Relaxed structures from a DFT study of SiHN(CH3)2 adsorbed on Ru/Si-terminated CsCl-type RuSi(110)

They can include metastable forms and reference structures, such as a clean host or a free molecule. Learned potentials proposed many of the starting structures, and made any amorphous part.

A slab (C2H7NRu32Si33), relaxed in rev-vdW-DF2 with the first 32 atoms held:
75
Lattice="10.1525 0 0 -3.3842 9.5719 0 0 0 25" pbc="T T F"
Ru 0.846 1.196 6
Si 3.384 1.196 6
Ru 5.922 1.196 6
Si 8.46 1.196 6
Si 0 3.59 6
Ru 2.538 3.59 6
Si 5.076 3.59 6
Ru 7.614 3.59 6
Ru -0.846 5.982 6
Si 1.692 5.982 6
Ru 4.23 5.982 6
Si 6.768 5.982 6
Si -1.692 8.375 6
Ru 0.846 8.375 6
Si 3.384 8.375 6
Ru 5.922 8.375 6
Si 0 0 8.072
Ru 2.538 0 8.072
Si 5.076 0 8.072
Ru 7.614 0 8.072
Ru -0.846 2.393 8.072
Si 1.692 2.393 8.072
Ru 4.23 2.393 8.072
Si 6.768 2.393 8.072
Si -1.692 4.786 8.072
Ru 0.846 4.786 8.072
Si 3.384 4.786 8.072
Ru 5.922 4.786 8.072
Ru -2.538 7.179 8.072
Si 0 7.179 8.072
Ru 2.538 7.179 8.072
Si 5.076 7.179 8.072
Ru 0.819 1.185 10.072
Ru 5.92 1.192 10.091
Si 8.439 1.168 10.148
Ru 2.539 3.619 10.072
Ru 7.632 3.574 10.116
Ru -0.826 5.971 10.116
Si 1.712 6.012 10.148
Ru 4.233 5.992 10.09
Ru 0.849 8.379 10.09
Ru 5.914 8.369 10.089
Si 3.36 1.213 10.196
Si 0.033 3.566 10.236
Si 5.074 3.587 10.181
Si 6.757 5.99 10.18
Si -1.69 8.378 10.181
Si 3.387 8.374 10.189
Ru 7.626 0.014 12.124
Ru 4.235 2.386 12.133
Ru 5.895 4.793 12.126
Ru 2.528 7.164 12.124
Ru 7.598 7.202 12.126
Ru -0.838 9.57 12.133
Ru -0.816 2.41 12.209
Ru 0.839 4.753 12.209
Si 8.394 4.833 12.196
Si 1.7 9.567 12.244
Si 0.039 0.066 12.253
Si 6.79 2.42 12.309
Si 3.335 4.729 12.252
Si -0.018 7.149 12.309
Si 5.067 7.185 12.26
Si 1.791 2.322 12.753
Si -0.011 3.597 14.125
N 1.45 2.566 14.713
H 0.28 0.812 14.961
H 2.706 4.26 14.96
H 1.997 0.648 15.44
C 1.123 1.321 15.444
H 3.444 2.699 15.432
C 2.514 3.292 15.441
H -0.658 4.052 15.407
H 0.85 1.565 16.483
H 2.197 3.463 16.482

A slab (C2H7NRu32Si33), relaxed in rev-vdW-DF2 with the first 32 atoms held:
75
Lattice="10.1525 0 0 -3.3842 9.5719 0 0 0 25" pbc="T T F"
Ru 0.846 1.196 6
Si 3.384 1.196 6
Ru 5.922 1.196 6
Si 8.46 1.196 6
Si 0 3.59 6
Ru 2.538 3.59 6
Si 5.076 3.59 6
Ru 7.614 3.59 6
Ru -0.846 5.982 6
Si 1.692 5.982 6
Ru 4.23 5.982 6
Si 6.768 5.982 6
Si -1.692 8.375 6
Ru 0.846 8.375 6
Si 3.384 8.375 6
Ru 5.922 8.375 6
Si 0 0 8.072
Ru 2.538 0 8.072
Si 5.076 0 8.072
Ru 7.614 0 8.072
Ru -0.846 2.393 8.072
Si 1.692 2.393 8.072
Ru 4.23 2.393 8.072
Si 6.768 2.393 8.072
Si -1.692 4.786 8.072
Ru 0.846 4.786 8.072
Si 3.384 4.786 8.072
Ru 5.922 4.786 8.072
Ru -2.538 7.179 8.072
Si 0 7.179 8.072
Ru 2.538 7.179 8.072
Si 5.076 7.179 8.072
Ru 5.928 1.198 10.085
Ru 2.514 3.605 10.132
Ru 7.657 3.559 10.14
Ru -0.834 5.973 10.112
Si 1.713 6.018 10.147
Ru 4.234 5.978 10.083
Ru 0.849 8.373 10.082
Ru 5.925 8.379 10.085
Ru 0.797 1.231 10.151
Si 3.405 1.184 10.178
Si 8.438 1.164 10.167
Si 0 3.604 10.193
Si 5.08 3.591 10.179
Si 6.759 5.99 10.184
Si -1.69 8.373 10.177
Si 3.384 8.371 10.169
Ru 4.271 2.389 12.124
Ru 5.901 4.784 12.126
Ru 2.543 7.167 12.114
Ru 7.601 7.213 12.127
Ru -0.829 9.533 12.12
Ru 4.214 9.546 12.119
Si 1.812 2.32 12.183
Ru 0.802 4.79 12.205
Si 8.394 4.864 12.207
Si 6.763 2.388 12.27
Ru 9.283 2.386 12.302
Si 3.372 4.773 12.288
Si -0.003 7.165 12.315
Si 5.08 7.166 12.28
Si 1.682 9.561 12.28
Si 6.764 9.569 12.268
H 9.107 2.395 14.011
Si 0.341 3.492 14.019
N 0.82 3.116 15.603
H 2.082 4.806 15.655
H -0.33 1.356 15.792
C 0.433 1.921 16.343
C 1.836 3.928 16.269
H 2.758 3.34 16.421
H 1.309 1.265 16.492
H 0.028 2.193 17.332
H 1.472 4.273 17.251

A slab (C2H7NRu32Si33), relaxed in rev-vdW-DF2 with the first 32 atoms held:
75
Lattice="10.1525 0 0 -3.3842 9.5719 0 0 0 25" pbc="T T F"
Ru 0.846 1.196 6
Si 3.384 1.196 6
Ru 5.922 1.196 6
Si 8.46 1.196 6
Si 0 3.59 6
Ru 2.538 3.59 6
Si 5.076 3.59 6
Ru 7.614 3.59 6
Ru -0.846 5.982 6
Si 1.692 5.982 6
Ru 4.23 5.982 6
Si 6.768 5.982 6
Si -1.692 8.375 6
Ru 0.846 8.375 6
Si 3.384 8.375 6
Ru 5.922 8.375 6
Si 0 0 8.072
Ru 2.538 0 8.072
Si 5.076 0 8.072
Ru 7.614 0 8.072
Ru -0.846 2.393 8.072
Si 1.692 2.393 8.072
Ru 4.23 2.393 8.072
Si 6.768 2.393 8.072
Si -1.692 4.786 8.072
Ru 0.846 4.786 8.072
Si 3.384 4.786 8.072
Ru 5.922 4.786 8.072
Ru -2.538 7.179 8.072
Si 0 7.179 8.072
Ru 2.538 7.179 8.072
Si 5.076 7.179 8.072
Ru 0.843 1.201 10.083
Si 3.363 1.161 10.147
Ru 5.911 1.206 10.112
Ru 2.562 3.574 10.132
Ru 7.572 3.62 10.14
Ru -0.851 5.981 10.085
Ru 0.843 8.378 10.082
Ru 5.92 8.372 10.086
Si 8.47 1.189 10.184
Si -0.003 3.588 10.179
Si 5.076 3.575 10.193
Ru 4.279 5.948 10.151
Si 1.672 5.995 10.178
Si 6.791 6.015 10.167
Si -1.692 8.38 10.169
Si 3.382 8.378 10.177
Ru 2.533 0.012 12.113
Ru -0.825 2.395 12.126
Ru 0.806 4.79 12.124
Ru -2.522 7.205 12.119
Ru 2.522 7.218 12.12
Ru 4.244 9.538 12.127
Si 6.835 2.314 12.207
Ru 4.275 2.389 12.205
Si 3.264 4.859 12.184
Si -0.004 0.013 12.28
Si 5.079 0.013 12.315
Si 1.704 2.406 12.288
Si -1.687 4.791 12.27
Ru 5.946 4.794 12.302
Si 0.011 7.19 12.28
Si 5.081 7.182 12.268
Si 4.74 3.684 14.019
H 6.124 4.787 14.01
N 4.272 4.048 15.609
H 3.019 2.352 15.659
H 5.411 5.815 15.798
C 3.268 3.225 16.279
H 2.346 3.806 16.449
C 4.662 5.239 16.355
H 3.784 5.886 16.525
H 3.647 2.871 17.253
H 5.085 4.959 17.334

A slab (C2H7NRu32Si33), relaxed in rev-vdW-DF2 with the first 32 atoms held:
75
Lattice="10.1525 0 0 -3.3842 9.5719 0 0 0 25" pbc="T T F"
Ru 0.846 1.196 6
Si 3.384 1.196 6
Ru 5.922 1.196 6
Si 8.46 1.196 6
Si 0 3.59 6
Ru 2.538 3.59 6
Si 5.076 3.59 6
Ru 7.614 3.59 6
Ru -0.846 5.982 6
Si 1.692 5.982 6
Ru 4.23 5.982 6
Si 6.768 5.982 6
Si -1.692 8.375 6
Ru 0.846 8.375 6
Si 3.384 8.375 6
Ru 5.922 8.375 6
Si 0 0 8.072
Ru 2.538 0 8.072
Si 5.076 0 8.072
Ru 7.614 0 8.072
Ru -0.846 2.393 8.072
Si 1.692 2.393 8.072
Ru 4.23 2.393 8.072
Si 6.768 2.393 8.072
Si -1.692 4.786 8.072
Ru 0.846 4.786 8.072
Si 3.384 4.786 8.072
Ru 5.922 4.786 8.072
Ru -2.538 7.179 8.072
Si 0 7.179 8.072
Ru 2.538 7.179 8.072
Si 5.076 7.179 8.072
Ru 0.888 1.166 10.14
Ru 5.898 1.212 10.133
Ru 2.55 3.58 10.112
Si 5.097 3.624 10.148
Ru 7.618 3.584 10.083
Ru -0.843 5.986 10.086
Ru 4.234 5.98 10.082
Ru 5.928 8.376 10.085
Si 3.384 1.211 10.194
Si 8.464 1.198 10.179
Si -0.009 3.597 10.184
Si 1.695 5.979 10.177
Si 6.769 5.978 10.169
Si -1.714 8.344 10.168
Ru 0.797 8.409 10.15
Si 3.406 8.362 10.178
Ru 9.285 2.391 12.127
Ru 0.833 4.82 12.127
Ru 5.929 4.774 12.114
Ru 2.555 7.139 12.119
Ru 7.599 7.153 12.119
Ru 4.272 9.568 12.124
Ru 4.185 2.399 12.206
Si 1.626 2.471 12.208
Si 1.814 9.496 12.178
Si 6.756 2.38 12.287
Si -1.687 4.774 12.28
Si 3.382 4.773 12.316
Si -0.004 7.176 12.267
Si 5.066 7.168 12.281
Ru -0.869 9.566 12.301
Si 6.764 9.567 12.271
H 2.349 0.011 14.014
Si 3.745 1.088 14.018
N 4.269 0.668 15.577
H 5.536 2.353 15.642
H -0.259 8.474 15.746
C 5.312 1.454 16.232
H 6.238 0.859 16.326
C 0.526 9.017 16.286
H 1.406 8.356 16.373
H 4.988 1.762 17.24
H 0.163 9.251 17.301

A slab (C2H7NRu32Si33), relaxed in rev-vdW-DF2 with the first 32 atoms held:
75
Lattice="10.1525 0 0 -3.3842 9.5719 0 0 0 25" pbc="T T F"
Ru 0.846 1.196 6
Si 3.384 1.196 6
Ru 5.922 1.196 6
Si 8.46 1.196 6
Si 0 3.59 6
Ru 2.538 3.59 6
Si 5.076 3.59 6
Ru 7.614 3.59 6
Ru -0.846 5.982 6
Si 1.692 5.982 6
Ru 4.23 5.982 6
Si 6.768 5.982 6
Si -1.692 8.375 6
Ru 0.846 8.375 6
Si 3.384 8.375 6
Ru 5.922 8.375 6
Si 0 0 8.072
Ru 2.538 0 8.072
Si 5.076 0 8.072
Ru 7.614 0 8.072
Ru -0.846 2.393 8.072
Si 1.692 2.393 8.072
Ru 4.23 2.393 8.072
Si 6.768 2.393 8.072
Si -1.692 4.786 8.072
Ru 0.846 4.786 8.072
Si 3.384 4.786 8.072
Ru 5.922 4.786 8.072
Ru -2.538 7.179 8.072
Si 0 7.179 8.072
Ru 2.538 7.179 8.072
Si 5.076 7.179 8.072
Ru 0.835 1.204 10.101
Ru 5.917 1.204 10.083
Ru 2.498 3.617 10.136
Ru 7.654 3.563 10.141
Ru -0.805 5.951 10.141
Ru 4.223 5.976 10.088
Ru 0.846 8.368 10.087
Ru 5.913 8.379 10.08
Si 3.398 1.19 10.183
Si 8.445 1.165 10.153
Si 0.008 3.584 10.229
Si 5.082 3.588 10.178
Si 1.696 5.992 10.201
Si 6.745 5.998 10.175
Si -1.694 8.384 10.169
Si 3.38 8.375 10.166
Ru 7.589 0.011 12.11
Ru 4.239 2.412 12.123
Ru 5.909 4.787 12.121
Ru -2.557 7.238 12.112
Ru 2.558 7.196 12.124
Ru -0.831 9.546 12.12
Ru -0.78 2.346 12.229
Si 1.732 2.328 12.181
Si 3.393 4.809 12.237
Si 8.367 4.895 12.168
Si 0.013 7.201 12.25
Si -0.002 0.007 12.308
Si 5.064 0.017 12.28
Si 6.783 2.415 12.288
Ru 0.809 4.796 12.314
Si 5.09 7.197 12.28
Si -0.679 3.639 14.141
N 0.853 4.47 14.632
H 2.008 2.681 14.751
H -0.156 6.301 15.03
H 2.906 4.178 15.103
H 8.471 4.247 15.093
C 1.937 3.668 15.227
H 1.606 6.333 15.302
C 0.696 5.721 15.405
H 1.745 3.526 16.306
H 0.538 5.49 16.473
